Relaxed point defects in Ta4Ni3P4 (Pm)

Each is one defect in a periodic cell, named by the atoms that it adds and removes. Nearby atoms may have rearranged, and its site needn't be the most stable one. Unless it was free, the lattice is the bulk crystal's, which may come from another functional.

One interstitial He atom (HeNi6P8Ta8), relaxed in r2SCAN with the lattice free:
23
Lattice="12.1509 0 0.0608 18.2263 3.5191 0.0913 18.1998 0 7.1522" pbc="T T T"
He 13.028 0 0.508
P 4.819 0 0.883
P 10.831 0 0.947
Ta 15.077 1.763 1.233
Ta 21.152 1.756 1.263
Ta 18.163 1.751 2.408
Ta 24.238 1.768 2.439
P 7.814 0 2.644
P 13.909 0 2.731
Ni 10.04 0 3.128
Ni 16.137 0 3.138
Ni 20.375 1.752 4.124
Ni 26.451 1.767 4.154
P 22.621 1.76 4.505
P 28.697 1.759 4.535
Ta 12.318 0 4.789
Ta 18.401 0 4.818
Ta 15.332 0 5.949
Ta 21.393 0 5.987
P 25.625 1.704 6.42
P 31.701 1.815 6.451
Ni 29.487 1.763 6.737
Ni 35.563 1.756 6.767
